Relaxed structures: P-62m TaN(10-10) on R3m BaTiO3(11-20)

6 cells of TaN(10-10) on 4 of BaTiO3(11-20), with [0001] along [1-102]; the film is strained by +2.8% and −2.5% in the plane and −0.4% along its normal. The learned potential PET-MAD placed the film on the substrate, for up to three pairs of terminations. DFT then relaxed up to 6 Å on each side of the interface, with the rest of the substrate held and the rest of the film rigid, and the same atoms of each slab alone.

The interface (28 Ba, 54 N, 84 O, 54 Ta and 28 Ti atoms), relaxed in r2SCAN+rVV10:
248
Lattice="0.0153 5.6645 0 -16.0062 0 0 0 0 46.08" pbc="T T F"
O -14.031 4.232 6.784
O -10.03 4.232 6.784
O -6.028 4.232 6.784
O -2.026 4.232 6.784
Ba -12.009 5.642 7.816
Ba -8.007 5.642 7.816
Ba -4.006 5.642 7.816
Ba -0.004 5.642 7.816
O -12.046 2.667 7.959
O -8.044 2.667 7.959
O -4.043 2.667 7.959
O -0.041 2.667 7.959
Ti -14.002 3.031 8.039
Ti -10 3.031 8.039
Ti -5.999 3.031 8.039
Ti -1.997 3.031 8.039
O -14.049 1.244 9.3
O -10.047 1.244 9.3
O -6.046 1.244 9.3
O -2.044 1.244 9.3
O -14.036 4.158 9.45
O -10.034 4.158 9.45
O -6.033 4.158 9.45
O -2.031 4.158 9.45
Ti -13.948 0.079 10.757
Ti -9.947 0.079 10.757
Ti -5.945 0.079 10.757
Ti -1.943 0.079 10.757
Ba -12 2.823 10.814
Ba -7.999 2.823 10.814
Ba -3.997 2.823 10.814
Ba 0.005 2.823 10.814
O -12.066 5.612 10.761
O -8.064 5.612 10.761
O -4.062 5.612 10.761
O -0.061 5.612 10.761
O -14.045 1.338 12.179
O -10.043 1.338 12.179
O -6.042 1.338 12.179
O -2.04 1.338 12.179
O -14.037 4.17 12.214
O -10.036 4.17 12.214
O -6.034 4.17 12.214
O -2.033 4.17 12.214
O -12.065 2.771 13.61
O -8.064 2.771 13.61
O -4.062 2.771 13.61
O -0.06 2.771 13.61
Ti -13.959 2.886 13.61
Ti -9.958 2.886 13.61
Ti -5.956 2.886 13.61
Ti -1.955 2.886 13.61
Ba -11.992 5.661 13.61
Ba -7.99 5.661 13.61
Ba -3.989 5.661 13.61
Ba 0.013 5.661 13.61
O -14.045 1.338 15.041
O -10.043 1.338 15.041
O -6.042 1.338 15.041
O -2.04 1.338 15.041
O -14.037 4.17 15.005
O -10.036 4.17 15.005
O -6.034 4.17 15.005
O -2.033 4.17 15.005
Ti -13.967 0.054 16.436
Ti -9.966 0.054 16.436
Ti -5.964 0.054 16.436
Ti -1.962 0.054 16.436
Ba -12 2.829 16.436
Ba -7.998 2.829 16.436
Ba -3.997 2.829 16.436
Ba 0.005 2.829 16.436
O -12.057 5.604 16.436
O -8.056 5.604 16.436
O -4.054 5.604 16.436
O -0.053 5.604 16.436
O -14.045 1.338 17.832
O -10.043 1.338 17.832
O -6.042 1.338 17.832
O -2.04 1.338 17.832
O -14.037 4.17 17.867
O -10.036 4.17 17.867
O -6.034 4.17 17.867
O -2.033 4.17 17.867
O -12.065 2.771 19.263
O -8.064 2.771 19.263
O -4.062 2.771 19.263
O -0.06 2.771 19.263
Ti -13.959 2.886 19.263
Ti -9.958 2.886 19.263
Ti -5.956 2.886 19.263
Ti -1.955 2.886 19.263
Ba -11.992 5.661 19.263
Ba -7.99 5.661 19.263
Ba -3.989 5.661 19.263
Ba 0.013 5.661 19.263
O -2.016 1.345 20.736
O -14.029 1.375 20.712
O -14 4.204 20.703
O -9.995 4.242 20.706
O -6.019 4.212 20.704
O -2.017 4.189 20.698
O -10.026 1.401 20.765
O -6.031 1.369 20.772
Ti -14.011 0.002 21.962
Ba -11.976 2.822 22.021
Ba -0.044 2.794 22.036
Ti -9.974 5.655 22.041
Ba -7.974 2.82 22.071
Ba -3.991 2.803 22.075
O -15.956 5.586 22.107
O -12.019 5.639 22.08
Ti -5.986 5.652 22.114
Ti -2.049 5.66 22.066
O -3.988 5.616 22.151
O -8.052 5.657 22.2
O -13.986 1.377 23.541
O -1.986 1.341 23.556
O -5.997 1.371 23.646
O -10.097 4.24 23.56
O -1.964 4.15 23.581
O -6.008 4.268 23.556
O -10.146 1.462 23.732
O -13.889 4.165 23.661
Ba -15.987 5.571 24.719
Ba -12.096 0.055 24.753
Ti -14.114 2.73 24.782
Ti -5.883 2.837 24.803
O -15.934 2.73 24.905
O -8.044 2.845 24.914
O -3.961 2.778 24.944
Ti -1.986 2.759 24.897
Ti -9.831 2.928 24.867
Ba -8.075 0.04 25.091
Ba -3.87 5.615 25.128
O -12.658 2.43 25.872
O -10.764 4.06 26.195
O -6.13 4.152 26.329
O -1.586 1.251 26.375
O -1.591 4.07 26.395
Ta -11.363 2.495 27.595
N -14.94 5.412 27.746
N -9.368 2.537 27.836
N -14.911 2.585 27.789
Ta -6.021 2.583 27.804
Ta -0.834 2.615 27.767
Ta -11.108 5.287 27.793
N -9.176 5.403 27.847
Ta -0.886 5.449 27.812
N -4.105 2.582 27.942
Ta -6.01 5.4 27.899
N -4.064 5.431 27.928
Ta -14.275 1.157 29.144
Ta -14.257 3.991 29.148
Ta -8.85 1.168 29.258
Ta -3.598 1.179 29.334
N -12.575 2.553 29.32
Ta -8.84 3.967 29.264
Ta -3.585 4 29.325
N -12.542 5.387 29.358
N -7.209 2.579 29.499
N -1.909 2.593 29.505
N -1.918 5.424 29.539
N -7.194 5.405 29.556
N -15.236 2.577 30.48
N -9.946 2.571 30.499
N -15.232 5.411 30.475
N -9.929 5.403 30.489
N -4.598 2.589 30.595
N -4.592 5.415 30.59
Ta -11.569 1.153 30.666
Ta -0.849 1.169 30.737
Ta -11.556 3.987 30.67
Ta -0.84 4 30.738
Ta -6.206 1.167 30.784
Ta -6.197 3.996 30.792
Ta -14.205 2.577 32.23
N -12.144 2.577 32.206
Ta -8.892 2.578 32.244
N -1.442 2.584 32.243
Ta -14.197 5.407 32.23
N -12.137 5.407 32.209
Ta -8.885 5.404 32.242
N -1.435 5.415 32.245
N -6.827 2.581 32.264
Ta -3.51 2.582 32.286
N -6.818 5.414 32.267
Ta -3.503 5.412 32.284
Ta -11.564 1.166 33.742
Ta -6.229 1.166 33.742
Ta -0.893 1.166 33.742
Ta -11.556 3.998 33.742
Ta -6.221 3.998 33.742
Ta -0.885 3.998 33.742
N -15.277 2.573 33.992
N -9.942 2.573 33.992
N -4.607 2.573 33.992
N -15.27 5.405 33.992
N -9.934 5.405 33.992
N -4.599 5.405 33.992
N -12.611 2.572 34.976
N -7.276 2.572 34.976
N -1.94 2.572 34.976
N -12.603 5.404 34.976
N -7.268 5.404 34.976
N -1.933 5.404 34.976
Ta -14.227 1.159 35.235
Ta -8.891 1.159 35.235
Ta -3.556 1.159 35.235
Ta -14.219 3.991 35.235
Ta -8.884 3.991 35.235
Ta -3.548 3.991 35.235
N -14.807 2.575 36.745
Ta -11.539 2.572 36.709
N -9.471 2.575 36.745
Ta -6.203 2.572 36.709
N -4.136 2.575 36.745
Ta -0.868 2.572 36.709
N -14.799 5.407 36.745
Ta -11.531 5.404 36.709
N -9.464 5.407 36.745
Ta -6.195 5.404 36.709
N -4.128 5.407 36.745
Ta -0.86 5.404 36.709
Ta -14.173 1.159 38.233
Ta -8.838 1.159 38.233
Ta -3.502 1.159 38.233
Ta -14.165 3.992 38.233
Ta -8.83 3.992 38.233
Ta -3.494 3.992 38.233
N -12.56 2.576 38.565
N -7.225 2.576 38.565
N -1.89 2.576 38.565
N -12.553 5.408 38.565
N -7.217 5.408 38.565
N -1.882 5.408 38.565
Ta -11.325 1.163 39.497
Ta -5.99 1.163 39.497
Ta -0.654 1.163 39.497
N -15.167 2.574 39.505
N -9.832 2.574 39.505
N -4.496 2.574 39.505
Ta -11.318 3.996 39.497
Ta -5.982 3.996 39.497
Ta -0.647 3.996 39.497
N -15.159 5.406 39.505
N -9.824 5.406 39.505
N -4.489 5.406 39.505

The strained slab of P-62m TaN(10-10) alone (54 N and 54 Ta atoms), relaxed in r2SCAN+rVV10:
108
Lattice="0.0153 5.6645 0 -16.0062 0 0 0 0 25.6" pbc="T T F"
N -14.559 2.742 7.031
Ta -11.135 2.742 6.952
N -9.224 2.742 7.031
Ta -5.799 2.742 6.952
N -3.888 2.742 7.031
Ta -0.464 2.742 6.952
N -14.552 5.574 7.031
Ta -11.127 5.574 6.952
N -9.216 5.574 7.031
Ta -5.791 5.574 6.952
N -3.881 5.574 7.031
Ta -0.456 5.574 6.952
Ta -13.964 1.325 8.403
Ta -8.629 1.325 8.403
Ta -3.293 1.325 8.403
Ta -13.957 4.157 8.403
Ta -8.621 4.157 8.403
Ta -3.286 4.157 8.403
N -12.284 2.742 8.629
N -6.948 2.742 8.629
N -1.613 2.742 8.629
N -12.276 5.574 8.629
N -6.941 5.574 8.629
N -1.605 5.574 8.629
N -14.981 2.741 9.698
N -9.646 2.741 9.698
N -4.311 2.741 9.698
N -14.974 5.573 9.698
N -9.638 5.573 9.698
N -4.303 5.573 9.698
Ta -11.266 1.326 9.909
Ta -5.931 1.326 9.909
Ta -0.595 1.326 9.909
Ta -11.258 4.158 9.909
Ta -5.923 4.158 9.909
Ta -0.587 4.158 9.909
Ta -13.925 2.74 11.422
N -11.858 2.743 11.41
Ta -8.589 2.74 11.422
N -6.523 2.743 11.41
Ta -3.254 2.74 11.422
N -1.187 2.743 11.41
Ta -13.917 5.572 11.422
N -11.85 5.575 11.41
Ta -8.582 5.572 11.422
N -6.515 5.575 11.41
Ta -3.246 5.572 11.422
N -1.18 5.575 11.41
Ta -11.278 1.328 12.911
Ta -5.943 1.328 12.911
Ta -0.607 1.328 12.911
Ta -11.271 4.16 12.911
Ta -5.935 4.16 12.911
Ta -0.6 4.16 12.911
N -14.992 2.735 13.161
N -9.656 2.735 13.161
N -4.321 2.735 13.161
N -14.984 5.568 13.161
N -9.649 5.568 13.161
N -4.313 5.568 13.161
N -12.325 2.734 14.145
N -6.99 2.734 14.145
N -1.654 2.734 14.145
N -12.318 5.566 14.145
N -6.982 5.566 14.145
N -1.647 5.566 14.145
Ta -13.941 1.321 14.404
Ta -8.606 1.321 14.404
Ta -3.27 1.321 14.404
Ta -13.933 4.153 14.404
Ta -8.598 4.153 14.404
Ta -3.263 4.153 14.404
N -14.521 2.737 15.915
Ta -11.253 2.734 15.878
N -9.185 2.737 15.915
Ta -5.917 2.734 15.878
N -3.85 2.737 15.915
Ta -0.582 2.734 15.878
N -14.513 5.569 15.915
Ta -11.245 5.566 15.878
N -9.178 5.569 15.915
Ta -5.91 5.566 15.878
N -3.842 5.569 15.915
Ta -0.574 5.566 15.878
Ta -13.887 1.322 17.402
Ta -8.552 1.322 17.402
Ta -3.216 1.322 17.402
Ta -13.879 4.154 17.402
Ta -8.544 4.154 17.402
Ta -3.209 4.154 17.402
N -12.275 2.738 17.735
N -6.939 2.738 17.735
N -1.604 2.738 17.735
N -12.267 5.57 17.735
N -6.931 5.57 17.735
N -1.596 5.57 17.735
Ta -11.039 1.326 18.666
Ta -5.704 1.326 18.666
Ta -0.369 1.326 18.666
N -14.881 2.736 18.674
N -9.546 2.736 18.674
N -4.21 2.736 18.674
Ta -11.032 4.158 18.666
Ta -5.696 4.158 18.666
Ta -0.361 4.158 18.666
N -14.874 5.568 18.674
N -9.538 5.568 18.674
N -4.203 5.568 18.674

The interface (28 Ba, 54 N, 84 O, 54 Ta and 28 Ti atoms), relaxed in r2SCAN+rVV10:
248
Lattice="0.0153 5.6645 0 -16.0062 0 0 0 0 46.08" pbc="T T F"
O -14.031 4.232 6.559
O -10.03 4.232 6.559
O -6.028 4.232 6.559
O -2.026 4.232 6.559
Ba -12.009 5.642 7.591
Ba -8.007 5.642 7.591
Ba -4.006 5.642 7.591
Ba -0.004 5.642 7.591
O -12.046 2.667 7.734
O -8.044 2.667 7.734
O -4.043 2.667 7.734
O -0.041 2.667 7.734
Ti -14.002 3.031 7.814
Ti -10 3.031 7.814
Ti -5.999 3.031 7.814
Ti -1.997 3.031 7.814
O -14.049 1.244 9.074
O -10.047 1.244 9.074
O -6.046 1.244 9.074
O -2.044 1.244 9.074
O -14.036 4.158 9.225
O -10.034 4.158 9.225
O -6.033 4.158 9.225
O -2.031 4.158 9.225
Ti -13.948 0.079 10.532
Ti -9.947 0.079 10.532
Ti -5.945 0.079 10.532
Ti -1.943 0.079 10.532
O -12.066 5.612 10.536
O -8.064 5.612 10.536
O -4.062 5.612 10.536
O -0.061 5.612 10.536
Ba -12 2.823 10.589
Ba -7.999 2.823 10.589
Ba -3.997 2.823 10.589
Ba 0.005 2.823 10.589
O -14.045 1.338 11.953
O -10.043 1.338 11.953
O -6.042 1.338 11.953
O -2.04 1.338 11.953
O -14.037 4.17 11.989
O -10.036 4.17 11.989
O -6.034 4.17 11.989
O -2.033 4.17 11.989
O -12.065 2.771 13.384
O -8.064 2.771 13.384
O -4.062 2.771 13.384
O -0.06 2.771 13.384
Ti -13.959 2.886 13.384
Ti -9.958 2.886 13.384
Ti -5.956 2.886 13.384
Ti -1.955 2.886 13.384
Ba -11.992 5.661 13.384
Ba -7.99 5.661 13.384
Ba -3.989 5.661 13.384
Ba 0.013 5.661 13.384
O -14.045 1.338 14.816
O -10.043 1.338 14.816
O -6.042 1.338 14.816
O -2.04 1.338 14.816
O -14.037 4.17 14.78
O -10.036 4.17 14.78
O -6.034 4.17 14.78
O -2.033 4.17 14.78
Ti -13.967 0.054 16.211
Ti -9.966 0.054 16.211
Ti -5.964 0.054 16.211
Ti -1.962 0.054 16.211
Ba -12 2.829 16.211
Ba -7.998 2.829 16.211
Ba -3.997 2.829 16.211
Ba 0.005 2.829 16.211
O -12.057 5.604 16.211
O -8.056 5.604 16.211
O -4.054 5.604 16.211
O -0.053 5.604 16.211
O -14.045 1.338 17.607
O -10.043 1.338 17.607
O -6.042 1.338 17.607
O -2.04 1.338 17.607
O -14.037 4.17 17.642
O -10.036 4.17 17.642
O -6.034 4.17 17.642
O -2.033 4.17 17.642
O -12.065 2.771 19.038
O -8.064 2.771 19.038
O -4.062 2.771 19.038
O -0.06 2.771 19.038
Ti -13.959 2.886 19.038
Ti -9.958 2.886 19.038
Ti -5.956 2.886 19.038
Ti -1.955 2.886 19.038
Ba -11.992 5.661 19.038
Ba -7.99 5.661 19.038
Ba -3.989 5.661 19.038
Ba 0.013 5.661 19.038
O -14.033 4.204 20.43
O -14.054 1.367 20.474
O -10.001 1.368 20.495
O -9.989 4.208 20.475
O -5.987 4.219 20.515
O -2.041 4.21 20.506
O -6.017 1.372 20.589
O -2.055 1.363 20.586
Ba -11.976 2.808 21.725
Ti -14.058 0.009 21.769
Ti -10.005 0.026 21.793
Ba -0.037 2.789 21.805
O -11.999 5.635 21.833
Ba -7.984 2.806 21.893
O -8.015 5.61 21.913
Ti -5.981 5.628 21.863
Ti -2.02 5.625 21.877
O -0.029 5.597 21.895
Ba -4.009 2.794 21.95
O -4.027 5.621 22.019
O -13.995 4.143 23.167
O -14.102 1.199 23.301
O -9.961 1.311 23.353
O -10.056 4.205 23.366
O -1.994 4.222 23.399
O -6.089 4.261 23.424
O -2.018 1.373 23.55
O -6.071 1.427 23.565
O -12.065 2.461 24.251
Ti -13.895 2.807 24.373
Ba -12.003 5.538 24.527
Ti -10.076 2.828 24.577
Ti -1.786 2.839 24.641
O -15.939 2.742 24.666
Ti -5.968 2.883 24.723
Ba -8.084 5.643 24.655
Ba -15.824 5.588 24.798
O -8.236 2.827 24.878
O -4.14 2.87 24.905
Ba -4.047 5.638 25.018
O -13.517 3.756 25.865
O -10.839 3.462 26.217
O -1.634 4.477 26.186
O -6.352 4.478 26.286
Ta -12.386 3.324 27.453
Ta -7.062 3.196 27.687
Ta -1.878 3.196 27.72
Ta -7.029 0.371 27.771
Ta -1.849 0.381 27.755
N -8.577 1.775 27.917
N -8.603 4.66 27.908
Ta -12.548 0.481 27.974
N -3.364 1.78 27.954
N -14.01 1.859 27.977
N -3.416 4.648 27.977
N -13.98 4.731 28.091
N -0.682 1.841 28.814
N -11.253 1.889 28.786
N -11.27 4.643 28.797
N -0.659 4.623 28.836
N -5.964 1.817 28.867
N -5.958 4.608 28.915
Ta -9.675 0.407 29.106
Ta -9.672 3.24 29.114
Ta -15.142 0.428 29.184
Ta -4.396 0.385 29.21
Ta -4.375 3.219 29.21
Ta -15.021 3.26 29.163
N -9.112 1.824 30.633
Ta -7.045 1.817 30.637
Ta -1.712 1.818 30.635
Ta -12.358 1.86 30.61
Ta -12.361 4.643 30.605
Ta -7.038 4.638 30.636
Ta -1.697 4.641 30.625
N -9.112 4.652 30.63
N -14.448 1.843 30.662
N -3.772 1.814 30.686
N -3.768 4.639 30.687
N -14.446 4.657 30.679
Ta -9.724 0.407 32.124
Ta -9.713 3.239 32.128
Ta -15.056 0.413 32.151
Ta -4.385 0.402 32.163
Ta -15.052 3.244 32.157
Ta -4.378 3.233 32.166
N -11.335 1.823 32.384
N -6.001 1.815 32.401
N -0.663 1.821 32.395
N -5.993 4.649 32.403
N -11.331 4.654 32.38
N -0.657 4.653 32.395
N -14.001 1.827 33.38
N -8.666 1.827 33.38
N -3.33 1.827 33.38
N -13.993 4.659 33.38
N -8.658 4.659 33.38
N -3.323 4.659 33.38
Ta -12.387 0.4 33.63
Ta -7.052 0.4 33.63
Ta -1.716 0.4 33.63
Ta -12.38 3.233 33.63
Ta -7.044 3.233 33.63
Ta -1.709 3.233 33.63
Ta -15.082 1.821 35.113
N -11.794 1.818 35.14
Ta -9.747 1.821 35.113
N -6.459 1.818 35.14
Ta -4.411 1.821 35.113
N -1.123 1.818 35.14
Ta -15.075 4.653 35.113
N -11.787 4.651 35.14
Ta -9.739 4.653 35.113
N -6.451 4.651 35.14
Ta -4.404 4.653 35.113
N -1.116 4.651 35.14
Ta -12.405 0.402 36.63
Ta -7.07 0.402 36.63
Ta -1.734 0.402 36.63
Ta -12.397 3.235 36.63
Ta -7.062 3.235 36.63
Ta -1.727 3.235 36.63
N -14.024 1.82 36.833
N -8.689 1.82 36.833
N -3.353 1.82 36.833
N -14.017 4.652 36.833
N -8.681 4.652 36.833
N -3.346 4.652 36.833
N -11.379 1.821 37.931
N -6.044 1.821 37.931
N -0.708 1.821 37.931
N -11.371 4.653 37.931
N -6.036 4.653 37.931
N -0.701 4.653 37.931
Ta -15.036 0.402 38.14
Ta -9.7 0.402 38.14
Ta -4.365 0.402 38.14
Ta -15.028 3.234 38.14
Ta -9.693 3.234 38.14
Ta -4.357 3.234 38.14
N -14.393 1.818 39.512
N -9.057 1.818 39.512
N -3.722 1.818 39.512
N -14.385 4.65 39.512
N -9.05 4.65 39.512
N -3.714 4.65 39.512
Ta -12.504 1.819 39.617
Ta -7.169 1.819 39.617
Ta -1.833 1.819 39.617
Ta -12.496 4.651 39.617
Ta -7.161 4.651 39.617
Ta -1.825 4.651 39.617

The strained slab of P-62m TaN(10-10) alone (54 N and 54 Ta atoms), relaxed in r2SCAN+rVV10:
108
Lattice="0.0153 5.6645 0 -16.0062 0 0 0 0 25.6" pbc="T T F"
Ta -12.509 0.507 6.887
Ta -7.174 0.507 6.887
Ta -1.838 0.507 6.887
Ta -12.501 3.34 6.887
Ta -7.166 3.34 6.887
Ta -1.83 3.34 6.887
N -13.995 1.925 7.017
N -8.66 1.925 7.017
N -3.324 1.925 7.017
N -13.987 4.758 7.017
N -8.652 4.758 7.017
N -3.316 4.758 7.017
N -11.292 1.924 7.88
N -5.957 1.924 7.88
N -0.622 1.924 7.88
N -11.285 4.756 7.88
N -5.949 4.756 7.88
N -0.614 4.756 7.88
Ta -15.062 0.508 8.224
Ta -9.727 0.508 8.224
Ta -4.391 0.508 8.224
Ta -15.054 3.341 8.224
Ta -9.719 3.341 8.224
Ta -4.383 3.341 8.224
N -14.438 1.924 9.715
Ta -12.366 1.923 9.687
N -9.103 1.924 9.715
Ta -7.031 1.923 9.687
N -3.768 1.924 9.715
Ta -1.695 1.923 9.687
N -14.431 4.756 9.715
Ta -12.358 4.755 9.687
N -9.095 4.756 9.715
Ta -7.023 4.755 9.687
N -3.76 4.756 9.715
Ta -1.688 4.755 9.687
Ta -15.05 0.509 11.209
Ta -9.714 0.509 11.209
Ta -4.379 0.509 11.209
Ta -15.042 3.341 11.209
Ta -9.707 3.341 11.209
Ta -4.372 3.341 11.209
N -11.327 1.922 11.453
N -5.992 1.922 11.453
N -0.657 1.922 11.453
N -11.32 4.754 11.453
N -5.984 4.754 11.453
N -0.649 4.754 11.453
N -13.995 1.929 12.439
N -8.66 1.929 12.439
N -3.325 1.929 12.439
N -13.988 4.761 12.439
N -8.652 4.761 12.439
N -3.317 4.761 12.439
Ta -12.382 0.502 12.69
Ta -7.046 0.502 12.69
Ta -1.711 0.502 12.69
Ta -12.374 3.335 12.69
Ta -7.038 3.335 12.69
Ta -1.703 3.335 12.69
Ta -15.076 1.923 14.172
N -11.788 1.92 14.199
Ta -9.741 1.923 14.172
N -6.453 1.92 14.199
Ta -4.406 1.923 14.172
N -1.117 1.92 14.199
Ta -15.069 4.755 14.172
N -11.781 4.753 14.199
Ta -9.733 4.755 14.172
N -6.445 4.753 14.199
Ta -4.398 4.755 14.172
N -1.11 4.753 14.199
Ta -12.399 0.504 15.69
Ta -7.064 0.504 15.69
Ta -1.728 0.504 15.69
Ta -12.392 3.337 15.69
Ta -7.056 3.337 15.69
Ta -1.721 3.337 15.69
N -14.018 1.922 15.892
N -8.683 1.922 15.892
N -3.348 1.922 15.892
N -14.011 4.754 15.892
N -8.675 4.754 15.892
N -3.34 4.754 15.892
N -11.373 1.923 16.991
N -6.038 1.923 16.991
N -0.703 1.923 16.991
N -11.366 4.755 16.991
N -6.03 4.755 16.991
N -0.695 4.755 16.991
Ta -15.03 0.504 17.199
Ta -9.695 0.504 17.199
Ta -4.359 0.504 17.199
Ta -15.022 3.336 17.199
Ta -9.687 3.336 17.199
Ta -4.351 3.336 17.199
N -14.387 1.92 18.571
N -9.052 1.92 18.571
N -3.716 1.92 18.571
N -14.379 4.752 18.571
N -9.044 4.752 18.571
N -3.708 4.752 18.571
Ta -12.498 1.921 18.676
Ta -7.163 1.921 18.676
Ta -1.827 1.921 18.676
Ta -12.491 4.753 18.676
Ta -7.155 4.753 18.676
Ta -1.82 4.753 18.676
